Relaxed structures: Fm-3m LiI(100) on I-42d AgInS2(110)

8 cells of LiI(100) on 3 of AgInS2(110), with [01-1] along [1-10]; the film is strained by −0.3% and −1.6% in the plane and +0.8% along its normal. The learned potential PET-MAD placed the film on the substrate, for up to three pairs of terminations. DFT then relaxed up to 6 Å on each side of the interface, with the rest of the substrate held and the rest of the film rigid, and the same atoms of each slab alone.

The interface (33 Ag, 56 I, 33 In, 56 Li and 66 S atoms), relaxed in r2SCAN+rVV10:
244
Lattice="4.9448 6.6801 0 -16.0092 6.6801 0 0 0 56" pbc="T T F"
S -13.679 7.445 7.002
S -6.695 7.445 7.002
S 0.29 7.445 7.002
S -9.068 4.124 7.515
S -2.084 4.124 7.515
S -11.108 10.804 7.515
In -8.59 6.461 8.012
In -1.606 6.461 8.012
In -10.63 13.141 8.012
Ag -4.291 2.942 8.051
Ag -13.315 9.622 8.051
Ag -6.331 9.622 8.051
Ag -12.809 6.828 9.277
Ag -5.825 6.828 9.277
Ag 1.16 6.828 9.277
S -1.221 0.765 9.528
In -1.015 3.222 9.533
S -10.245 7.445 9.528
S -3.261 7.445 9.528
In -10.039 9.902 9.533
In -3.055 9.902 9.533
S -5.732 4.226 9.643
S 1.252 4.226 9.643
S -7.772 10.906 9.643
In -4.512 3.355 11.612
In 2.472 3.355 11.612
S -9.147 4.103 11.564
S -2.163 4.103 11.564
Ag -9 6.637 11.631
Ag -2.015 6.637 11.631
S -13.606 7.553 11.625
S -6.621 7.553 11.625
S 0.363 7.553 11.625
In -6.552 10.035 11.612
S -11.187 10.783 11.564
Ag -11.04 13.317 11.631
S -5.615 4.209 13.645
S 1.37 4.209 13.645
S -7.655 10.889 13.645
S -1.153 0.801 13.73
Ag -8.005 3.34 13.688
Ag -1.02 3.34 13.688
In -12.517 6.68 13.688
In -5.532 6.68 13.688
In 1.452 6.68 13.688
S -10.178 7.481 13.73
S -3.193 7.481 13.73
Ag -10.044 10.02 13.688
S -13.67 7.481 15.723
S -6.686 7.481 15.723
S 0.299 7.481 15.723
In 0 0 15.765
Ag -4.512 3.34 15.765
Ag 2.472 3.34 15.765
S -9.107 4.209 15.808
S -2.123 4.209 15.808
In -9.024 6.68 15.765
In -2.04 6.68 15.765
Ag -6.552 10.02 15.765
S -11.147 10.889 15.808
S -1.103 0.869 17.801
In -8.005 3.34 17.843
In -1.02 3.34 17.843
Ag -12.517 6.68 17.843
Ag -5.532 6.68 17.843
Ag 1.452 6.68 17.843
S -10.127 7.549 17.801
S -3.143 7.549 17.801
In -10.044 10.02 17.843
S -5.666 4.141 17.886
S 1.319 4.141 17.886
S -7.706 10.821 17.886
Ag 0 0 19.921
In -4.512 3.34 19.921
In 2.472 3.34 19.921
S -9.158 4.141 19.879
S -2.173 4.141 19.879
Ag -9.024 6.68 19.921
Ag -2.04 6.68 19.921
In -6.552 10.02 19.921
S -11.198 10.821 19.879
S -13.62 7.549 19.964
S -6.635 7.549 19.964
S 0.35 7.549 19.964
S -1.153 0.801 22.041
Ag -8.005 3.34 21.999
Ag -1.02 3.34 21.999
S -5.615 4.209 21.956
S 1.37 4.209 21.956
In -12.517 6.68 21.999
In -5.532 6.68 21.999
In 1.452 6.68 21.999
S -10.178 7.481 22.041
S -3.193 7.481 22.041
Ag -10.044 10.02 21.999
S -7.655 10.889 21.956
Ag -4.292 3.264 23.919
In -9.011 6.671 24.043
S -6.693 7.487 24.009
S -13.742 7.617 23.953
Ag -6.465 9.983 23.985
In -0.041 0.054 24.114
S -9.083 4.223 24.091
In -2.019 6.695 24.076
S 0.354 7.426 24.102
S -11.166 10.937 24.114
Ag 2.383 3.522 24.236
S -1.974 4.215 24.211
S -5.661 4.141 25.959
Ag -12.629 6.729 25.972
S -10.17 7.559 26.019
S -3.358 7.578 25.953
In -9.898 10.004 26.025
In -7.975 3.329 26.114
S -7.595 10.848 26.094
S -1.162 0.903 26.187
Ag -5.787 6.636 26.222
In -0.972 3.385 26.338
Ag 1.32 6.759 26.414
S 1.394 4.161 26.514
Ag -15.477 6.58 27.686
Ag -8.695 6.725 27.842
Ag -1.929 6.776 27.805
In -4.538 3.305 27.953
In -13.107 9.605 28.049
In -6.387 9.879 27.997
S -9.081 4.209 28.138
S -10.933 10.757 28.139
S -2.303 4.304 28.224
S -13.22 7.244 28.342
S -6.441 7.527 28.413
S 0.235 7.661 28.483
I -5.783 4.423 30.433
Li -10.077 10.095 30.459
Li -8.668 3.967 30.587
Li -12.491 6.845 30.663
I -7.21 10.652 30.662
Li -2.763 4.861 30.79
I -9.632 7.237 30.767
Li -6.266 7.358 30.792
I -3.373 7.796 30.779
Li -0.414 8.033 30.834
I -12.977 9.758 31.114
I -0.069 5.28 31.236
I -10.483 12.988 31.196
I -2.573 2.044 31.307
Li 2.722 5.967 31.433
Li 0.178 2.425 31.462
I -8.94 4.162 33.705
Li -9.466 7.112 33.651
I -6.485 7.485 33.747
Li -3.511 7.897 33.728
I -3.158 5.022 34.04
I -12.33 6.642 33.995
I -0.663 8.364 34.036
I -9.845 9.98 34.019
Li -10.312 12.879 34.042
Li -2.674 2.104 34.11
Li -0.207 5.412 34.081
Li -6.95 10.429 34.134
I 0.317 2.47 34.222
Li -6.021 4.548 34.182
I 2.75 5.803 34.216
Li -12.748 9.562 34.201
I -2.645 2.064 37.061
Li 0.283 2.481 37.061
Li -8.958 4.151 37.061
I -6.029 4.569 37.061
Li -3.101 4.986 37.061
I -0.173 5.404 37.061
Li 2.756 5.821 37.061
Li -12.342 6.656 37.061
I -9.414 7.074 37.061
Li -6.485 7.491 37.061
I -3.557 7.909 37.061
Li -0.629 8.326 37.061
I -12.798 9.579 37.061
Li -9.87 9.996 37.061
I -6.941 10.414 37.061
I -10.325 12.919 37.061
Li -2.645 2.064 40.07
I 0.283 2.481 40.07
I -8.958 4.151 40.07
Li -6.029 4.569 40.07
I -3.101 4.986 40.07
Li -0.173 5.404 40.07
I 2.756 5.821 40.07
I -12.342 6.656 40.07
Li -9.414 7.074 40.07
I -6.485 7.491 40.07
Li -3.557 7.909 40.07
I -0.629 8.326 40.07
Li -12.798 9.579 40.07
I -9.87 9.996 40.07
Li -6.941 10.414 40.07
Li -10.325 12.919 40.07
I -2.645 2.064 43.079
Li 0.283 2.481 43.079
Li -8.958 4.151 43.079
I -6.029 4.569 43.079
Li -3.101 4.986 43.079
I -0.173 5.404 43.079
Li 2.756 5.821 43.079
Li -12.342 6.656 43.079
I -9.414 7.074 43.079
Li -6.485 7.491 43.079
I -3.557 7.909 43.079
Li -0.629 8.326 43.079
I -12.798 9.579 43.079
Li -9.87 9.996 43.079
I -6.941 10.414 43.079
I -10.325 12.919 43.079
I 0.289 2.483 46.012
I -8.951 4.153 46.012
I -3.095 4.988 46.012
I 2.762 5.823 46.012
I -12.336 6.658 46.012
I -6.479 7.493 46.012
I -0.623 8.328 46.012
I -9.863 9.998 46.012
Li -2.63 2.074 46.148
Li -6.014 4.579 46.148
Li -0.158 5.414 46.148
Li -9.399 7.084 46.148
Li -3.542 7.919 46.148
Li -12.783 9.589 46.148
Li -6.926 10.424 46.148
Li -10.31 12.929 46.148
Li 0.283 2.485 48.812
Li -8.957 4.155 48.812
Li -3.101 4.99 48.812
Li 2.756 5.825 48.812
Li -12.342 6.66 48.812
Li -6.485 7.495 48.812
Li -0.629 8.33 48.812
Li -9.869 10 48.812
I -2.646 2.063 49.088
I -6.03 4.568 49.088
I -0.173 5.403 49.088
I -9.414 7.073 49.088
I -3.557 7.909 49.088
I -12.798 9.579 49.088
I -6.941 10.413 49.088
I -10.326 12.919 49.088

The strained slab of Fm-3m LiI(100) alone (56 I and 56 Li atoms), relaxed in r2SCAN+rVV10:
112
Lattice="4.9448 6.6801 0 -16.0092 6.6801 0 0 0 32" pbc="T T F"
I -2.644 2.065 6.972
I -6.032 4.564 6.976
I -0.17 5.402 6.977
I -9.413 7.068 6.969
I -3.556 7.901 6.977
I -12.794 9.578 6.973
I -6.938 10.409 6.973
I -10.326 12.918 6.968
Li 0.279 2.48 7.261
Li -8.96 4.152 7.268
Li -3.105 4.983 7.265
Li 2.75 5.821 7.259
Li -12.336 6.651 7.264
Li -6.489 7.494 7.264
Li -0.634 8.329 7.265
Li -9.872 9.992 7.257
Li -2.64 2.07 9.902
Li -6.035 4.572 9.9
Li -0.172 5.403 9.903
Li -9.419 7.071 9.902
Li -3.553 7.913 9.904
Li -12.799 9.58 9.9
Li -6.959 10.403 9.917
Li -10.327 12.919 9.89
I 0.284 2.478 10.063
I -8.961 4.146 10.067
I -3.102 4.985 10.064
I 2.76 5.817 10.063
I -12.342 6.655 10.061
I -6.486 7.483 10.065
I -0.628 8.322 10.066
I -9.861 9.993 10.059
I -2.646 2.059 13.004
Li 0.282 2.477 13.004
Li -8.959 4.147 13.004
I -6.03 4.564 13.004
Li -3.102 4.982 13.004
I -0.174 5.399 13.004
Li 2.755 5.817 13.004
Li -12.343 6.652 13.004
I -9.414 7.069 13.004
Li -6.486 7.487 13.004
I -3.558 7.904 13.004
Li -0.629 8.322 13.004
I -12.799 9.574 13.004
Li -9.87 9.992 13.004
I -6.942 10.409 13.004
I -10.326 12.914 13.004
Li -2.646 2.059 16.014
I 0.282 2.477 16.014
I -8.959 4.147 16.014
Li -6.03 4.564 16.014
I -3.102 4.982 16.014
Li -0.174 5.399 16.014
I 2.755 5.817 16.014
I -12.343 6.652 16.014
Li -9.414 7.069 16.014
I -6.486 7.487 16.014
Li -3.558 7.904 16.014
I -0.629 8.322 16.014
Li -12.799 9.574 16.014
I -9.87 9.992 16.014
Li -6.942 10.409 16.014
Li -10.326 12.914 16.014
I -2.646 2.059 19.023
Li 0.282 2.477 19.023
Li -8.959 4.147 19.023
I -6.03 4.564 19.023
Li -3.102 4.982 19.023
I -0.174 5.399 19.023
Li 2.755 5.817 19.023
Li -12.343 6.652 19.023
I -9.414 7.069 19.023
Li -6.486 7.487 19.023
I -3.558 7.904 19.023
Li -0.629 8.322 19.023
I -12.799 9.574 19.023
Li -9.87 9.992 19.023
I -6.942 10.409 19.023
I -10.326 12.914 19.023
I 0.288 2.478 21.956
I -8.952 4.148 21.956
I -3.096 4.983 21.956
I 2.761 5.818 21.956
I -12.336 6.653 21.956
I -6.48 7.488 21.956
I -0.623 8.323 21.956
I -9.864 9.993 21.956
Li -2.631 2.069 22.092
Li -6.015 4.574 22.092
Li -0.159 5.409 22.092
Li -9.399 7.079 22.092
Li -3.543 7.914 22.092
Li -12.784 9.584 22.092
Li -6.927 10.419 22.092
Li -10.311 12.924 22.092
Li 0.282 2.48 24.756
Li -8.958 4.15 24.756
Li -3.102 4.985 24.756
Li 2.755 5.821 24.756
Li -12.343 6.655 24.756
Li -6.486 7.49 24.756
Li -0.629 8.325 24.756
Li -9.87 9.996 24.756
I -2.646 2.059 25.032
I -6.031 4.564 25.032
I -0.174 5.399 25.032
I -9.415 7.069 25.032
I -3.558 7.904 25.032
I -12.799 9.574 25.032
I -6.942 10.409 25.032
I -10.326 12.914 25.032
